Relaxed surfaces of HfTiAs (I4/mmm)

Miller indices refer to the conventional cell with roughly a = 3.8 Å, c = 14.7 Å. A slab's termination, or an adsorbate's site, needn't be the most stable one. Unless it was free, the lattice is the bulk crystal's, which may come from another functional.

A (001) slab (2 As, 2 Hf and 2 Ti atoms), relaxed in r2SCAN:
6
Lattice="3.7461 0 0 0 3.7461 0 0 0 20.3035" pbc="T T F"
Hf 0 0 7.789
As 1.873 1.873 8.184
Ti 1.873 0 10.152
Ti 0 1.873 10.152
As 1.873 1.873 12.12
Hf 0 0 12.514

A (001) slab with H added as an adsorbate (4 As, 1 H, 4 Hf and 4 Ti atoms), relaxed in r2SCAN with the first 8 atoms held:
13
Lattice="3.7461 3.7461 0 -3.7461 3.7461 0 0 0 20.3035" pbc="T T F"
Hf 0 0 6.539
Hf 0 3.746 6.539
As -1.873 1.873 6.934
As 1.873 1.873 6.934
Ti 0 1.873 8.902
Ti -1.873 3.746 8.902
Ti 1.873 3.746 8.902
Ti 0 5.619 8.902
As -1.729 1.873 10.848
As 1.729 1.873 10.848
Hf 0 3.948 11.443
Hf 0 7.29 11.443
H 0 5.619 12.652

A (001) slab with H added as an adsorbate (4 As, 1 H, 4 Hf and 4 Ti atoms), relaxed in r2SCAN with the first 8 atoms held:
13
Lattice="3.7461 3.7461 0 -3.7461 3.7461 0 0 0 20.3035" pbc="T T F"
Hf 0 0 6.539
Hf 0 3.746 6.539
As -1.873 1.873 6.934
As 1.873 1.873 6.934
Ti 0 1.873 8.902
Ti -1.873 3.746 8.902
Ti 1.873 3.746 8.902
Ti 0 5.619 8.902
As -1.871 5.619 10.877
As 1.871 5.619 10.877
Hf 0 3.744 11.296
Hf 0 0.001 11.529
H 0 7.479 13.398

A (001) slab with N added as an adsorbate (4 As, 4 Hf, 1 N and 4 Ti atoms), relaxed in r2SCAN with the first 8 atoms held:
13
Lattice="3.7461 3.7461 0 -3.7461 3.7461 0 0 0 20.3035" pbc="T T F"
Hf 0 0 6.539
Hf 0 3.746 6.539
As -1.873 1.873 6.934
As 1.873 1.873 6.934
Ti 0 1.873 8.902
Ti -1.873 3.746 8.902
Ti 1.873 3.746 8.902
Ti 0 5.619 8.902
As 1.873 2.064 10.86
As 1.873 5.428 10.86
Hf -3.446 3.746 11.686
Hf -0.3 3.746 11.686
N -1.873 3.746 12.853

A (001) slab (4 As, 4 Hf and 4 Ti atoms), relaxed in r2SCAN with the first 8 atoms held:
12
Lattice="3.7461 3.7461 0 -3.7461 3.7461 0 0 0 20.3035" pbc="T T F"
Hf 0 0 6.539
Hf 0 3.746 6.539
As -1.873 1.873 6.934
As 1.873 1.873 6.934
Ti 0 1.873 8.902
Ti -1.873 3.746 8.902
Ti 1.873 3.746 8.902
Ti 0 5.619 8.902
As -1.873 1.874 10.877
As 1.873 1.873 10.877
Hf 0 0 11.251
Hf 0 3.746 11.251
